Relaxed structures from a DFT study of a free-standing (110) film of 10 cation layers cut from rock salt (Fm-3m) MgO; 2×2 cell, with 7 H2O taken up on each face per 50 Å² cell

They can include metastable forms, forms that only their symmetry keeps from distorting, and reference structures, such as a clean host or a free molecule. Many lattices were held, and may come from another functional. Learned potentials proposed many of the starting structures, and made any amorphous part.

A film (28 H, 40 Mg and 54 O atoms), relaxed in r2SCAN+rVV10:
122
Lattice="5.9211 0 0 0 8.3737 0 0 0 33.7" pbc="T T F"
H 1.303 8.203 6.987
H 4.249 8.187 7.003
O 2.17 8.294 7.403
O 5.101 8.293 7.447
O 1.502 3.997 7.579
H 0.745 3.392 7.787
H 2.243 3.377 7.813
H 2.41 7.418 7.838
H 5.364 7.405 7.842
H 0.239 5.571 8.144
H 2.851 1.469 8.179
H 5.704 1.554 8.162
H 2.767 5.525 8.188
O 2.946 2.177 8.833
O 5.876 2.233 8.83
O 5.905 6.239 8.79
O 2.915 6.259 8.795
H 1.573 0.017 9.294
H 4.542 0.022 9.281
H 1.487 4.187 9.339
H 4.596 4.089 9.358
Mg 1.445 2.101 10.145
Mg 4.409 6.252 10.117
Mg 4.403 2.088 10.156
Mg 1.449 6.275 10.17
O 1.464 4.189 10.325
O 4.437 4.186 10.307
O 4.438 8.347 10.255
O 1.472 8.367 10.266
O 2.948 2.086 11.683
O 5.905 2.083 11.683
Mg 2.944 4.181 11.687
Mg 5.912 4.182 11.699
O 2.949 6.281 11.67
O 5.905 6.284 11.672
Mg 2.952 8.371 11.669
Mg 5.907 8.371 11.672
Mg 1.467 2.086 13.142
Mg 4.427 2.088 13.144
O 4.426 4.185 13.144
Mg 1.468 6.28 13.143
Mg 4.427 6.28 13.136
O 1.467 8.368 13.135
O 4.426 8.37 13.135
O 1.467 4.185 13.151
O 2.946 2.089 14.63
O 5.906 2.089 14.63
Mg 2.946 4.184 14.631
Mg 5.907 4.184 14.633
O 2.946 6.278 14.628
O 5.906 6.278 14.628
Mg 2.946 8.37 14.626
Mg 5.906 8.37 14.626
Mg 1.466 2.09 16.107
Mg 4.426 2.09 16.107
O 1.466 4.185 16.109
O 4.426 4.184 16.108
Mg 1.466 6.278 16.108
Mg 4.426 6.278 16.107
O 1.465 8.37 16.105
O 4.426 8.37 16.105
O 2.946 2.091 17.588
O 5.907 2.091 17.589
Mg 2.946 4.185 17.59
Mg 5.907 4.185 17.591
O 2.946 6.277 17.591
O 5.907 6.277 17.591
Mg 2.946 8.37 17.588
Mg 5.906 8.37 17.588
Mg 1.467 2.091 19.064
Mg 4.427 2.091 19.065
O 1.466 4.185 19.069
O 4.428 4.185 19.069
Mg 1.466 6.277 19.07
Mg 4.427 6.277 19.07
O 1.466 8.37 19.065
O 4.427 8.37 19.065
O 2.948 2.092 20.544
O 5.907 2.092 20.552
Mg 2.949 4.187 20.553
Mg 5.908 4.187 20.56
O 2.948 6.276 20.56
O 5.907 6.277 20.56
Mg 2.949 8.367 20.553
Mg 5.909 8.369 20.552
Mg 1.472 2.089 21.997
Mg 4.426 2.089 22.008
O 1.465 4.191 22.024
O 4.431 4.188 22.026
Mg 1.467 6.279 22.024
Mg 4.433 6.279 22.026
O 1.466 8.364 22.012
O 4.43 8.367 22.012
O 2.946 2.096 23.37
O 5.918 2.094 23.388
O 2.954 6.274 23.429
O 5.92 6.254 23.441
Mg 2.927 0.008 23.55
Mg 2.93 4.182 23.526
Mg 5.885 8.37 23.54
Mg 5.89 4.159 23.579
H 0.154 1.997 24.338
H 2.969 2.094 24.356
H 0.107 6.304 24.414
H 3.057 6.298 24.401
O 1.438 0.141 24.864
O 4.428 0.085 24.862
O 1.466 4.146 24.906
O 4.397 4.165 24.9
H 4.246 3.432 25.507
H 1.267 7.834 25.533
H 4.334 7.75 25.515
H 1.721 3.478 25.552
H 2.228 1.301 25.908
H 3.725 1.284 25.882
H 0.934 5.315 25.853
H 3.902 5.327 25.858
O 2.985 1.905 26.116
O 0.674 6.203 26.25
O 3.666 6.203 26.296
H 2.799 6.113 26.713
H 5.744 6.098 26.695

A film (28 H, 40 Mg and 54 O atoms), relaxed in r2SCAN+rVV10:
122
Lattice="5.9211 0 0 0 8.3737 0 0 0 33.7" pbc="T T F"
H 1.651 8.196 7.006
H 4.597 8.211 6.99
O 3.73 8.302 7.405
O 0.799 8.301 7.45
O 4.401 4.003 7.587
H 3.662 3.381 7.822
H 5.159 3.399 7.793
H 0.539 7.414 7.847
H 3.492 7.426 7.843
H 5.67 5.577 8.149
H 3.057 1.473 8.184
H 0.202 1.559 8.167
H 3.143 5.532 8.194
O 0.03 2.239 8.835
O 2.962 2.182 8.838
O 0.003 6.246 8.795
O 2.992 6.266 8.8
H 1.364 0.027 9.287
H 4.334 0.022 9.301
H 4.421 4.192 9.344
H 1.316 4.095 9.361
Mg 1.499 6.258 10.122
Mg 1.504 2.093 10.16
Mg 4.462 2.106 10.151
Mg 4.459 6.28 10.174
O 1.472 4.192 10.31
O 4.444 4.194 10.33
O 1.47 8.352 10.26
O 4.436 8.372 10.272
Mg 0.001 0.002 11.678
Mg 2.956 0.002 11.675
O 0.004 2.087 11.687
O 2.961 2.09 11.687
Mg 2.965 4.186 11.692
Mg 5.919 4.186 11.702
O 0.003 6.288 11.677
O 2.959 6.286 11.675
O 1.482 0 13.141
Mg 1.482 2.092 13.148
Mg 4.442 2.09 13.147
O 1.483 4.189 13.148
Mg 1.482 6.284 13.141
Mg 4.442 6.284 13.148
O 4.442 8.372 13.141
O 4.442 4.189 13.156
Mg 0.003 0 14.631
Mg 2.964 0 14.631
O 0.003 2.093 14.635
O 2.963 2.093 14.635
Mg 0.003 4.188 14.636
Mg 2.964 4.188 14.635
O 0.003 6.281 14.633
O 2.963 6.282 14.633
O 1.485 -0.001 16.11
O 4.445 -0.001 16.11
Mg 1.485 2.092 16.111
Mg 4.445 2.093 16.111
O 1.485 4.187 16.111
O 4.445 4.187 16.113
Mg 1.485 6.281 16.111
Mg 4.445 6.281 16.112
O 0.006 2.092 17.593
O 2.966 2.092 17.592
Mg 0.006 4.187 17.593
Mg 2.966 4.187 17.593
O 0.006 6.28 17.595
O 2.966 6.28 17.595
Mg 0.006 8.372 17.594
Mg 2.966 8.372 17.593
Mg 1.487 2.092 19.069
Mg 4.448 2.092 19.067
O 1.487 4.187 19.07
O 4.448 4.187 19.07
Mg 1.487 6.28 19.074
Mg 4.448 6.28 19.074
O 1.487 8.371 19.072
O 4.448 8.371 19.072
O 2.969 2.091 20.548
O 0.01 2.09 20.556
Mg 0.008 4.188 20.556
Mg 2.968 4.189 20.557
O 0.009 6.279 20.564
O 2.968 6.281 20.565
Mg 0.008 8.369 20.563
Mg 2.968 8.369 20.557
Mg 1.493 2.094 22.012
Mg 4.447 2.093 22
O 1.489 4.189 22.017
O 4.453 4.192 22.017
Mg 1.485 6.277 22.03
Mg 4.451 6.277 22.028
O 1.488 8.368 22.029
O 4.453 8.365 22.028
O 0 2.088 23.393
O 2.974 2.085 23.374
O 0 6.301 23.444
O 2.966 6.281 23.433
Mg 2.99 0 23.529
Mg 0.035 4.186 23.544
Mg 0.03 0.022 23.582
Mg 2.993 4.173 23.554
H 5.757 2.186 24.341
H 2.95 2.087 24.36
H 2.866 6.257 24.405
H 5.818 6.252 24.418
O 1.524 0.014 24.904
O 4.456 0.035 24.91
O 4.484 4.039 24.87
O 1.493 4.097 24.867
H 1.671 0.748 25.511
H 4.656 4.718 25.538
H 1.589 4.804 25.521
H 4.199 0.703 25.555
H 2.194 2.896 25.885
H 3.691 2.88 25.916
H 2.033 7.228 25.862
H 4.999 7.242 25.857
O 2.934 2.276 26.122
O 2.275 6.352 26.295
O 5.263 6.355 26.251
H 3.142 6.444 26.71
H 0.194 6.462 26.695
